Relaxed structures: CdBr2 on BiTeCl

In the stack, the two sheets are strained by up to about 3% to share a cell.

The stack (Bi12Br26Cd13Cl12Te12), relaxed in r2SCAN+rVV10:
75
Lattice="14.541 0 0 -7.2705 12.5928 0 0 0 23.9143" pbc="T T F"
Te 4.847 -0.001 6.976
Te 12.119 -0.001 6.976
Te 1.211 2.099 6.977
Te 8.483 2.098 6.975
Te -2.423 4.199 6.976
Te 4.845 4.197 6.975
Te 1.211 6.297 6.975
Te 8.482 6.298 6.976
Te -2.423 8.396 6.976
Te 4.846 8.394 6.976
Te -6.059 10.495 6.977
Te 1.213 10.493 6.975
Bi 0 -0.001 8.768
Bi 3.633 2.099 8.765
Bi 10.908 2.097 8.762
Bi 0.001 4.198 8.768
Bi 7.27 4.199 8.759
Bi -3.633 6.298 8.764
Bi 3.634 6.297 8.766
Bi 0 8.395 8.769
Bi 7.271 8.397 8.766
Bi -3.635 10.494 8.768
Bi 3.636 10.492 8.767
Bi -0.001 12.591 8.762
Cl 9.709 0.003 10.404
Cl -1.207 2.107 10.418
Cl 6.061 2.087 10.394
Cl 2.42 4.19 10.421
Cl 9.69 4.206 10.389
Cl -1.214 6.304 10.423
Cl 6.047 6.291 10.405
Cl 2.425 8.393 10.427
Cl 9.685 8.401 10.418
Cl -1.205 10.49 10.421
Cl 6.059 10.497 10.426
Cl -4.846 12.587 10.426
Br 12.607 0.808 13.785
Br 1.985 1.789 13.779
Br 5.9 2.765 13.809
Br 9.82 3.712 13.814
Br -0.806 4.683 13.781
Br 3.112 5.667 13.782
Br 7.034 6.632 13.798
Br -3.596 7.591 13.785
Br 0.308 8.564 13.774
Br 4.224 9.535 13.777
Br 8.143 10.502 13.775
Br -2.494 11.476 13.782
Br 1.415 12.437 13.798
Cd 0.31 0.169 15.332
Cd 4.223 1.137 15.336
Cd 8.139 2.107 15.341
Cd 12.057 3.075 15.336
Cd 1.429 4.044 15.332
Cd 5.342 5.014 15.337
Cd 9.258 5.984 15.337
Cd -1.367 6.952 15.33
Cd 2.547 7.921 15.33
Cd 6.462 8.889 15.332
Cd -4.166 9.857 15.332
Cd -0.251 10.824 15.333
Cd 3.667 11.795 15.334
Br 6.46 0.491 16.891
Br 10.379 1.459 16.893
Br -0.25 2.429 16.89
Br 3.663 3.399 16.891
Br 7.58 4.368 16.894
Br -3.044 5.337 16.891
Br 0.87 6.305 16.888
Br 4.785 7.275 16.889
Br 8.7 8.245 16.891
Br -1.927 9.213 16.888
Br 1.988 10.178 16.888
Br 5.904 11.149 16.889
Br -4.725 12.117 16.89
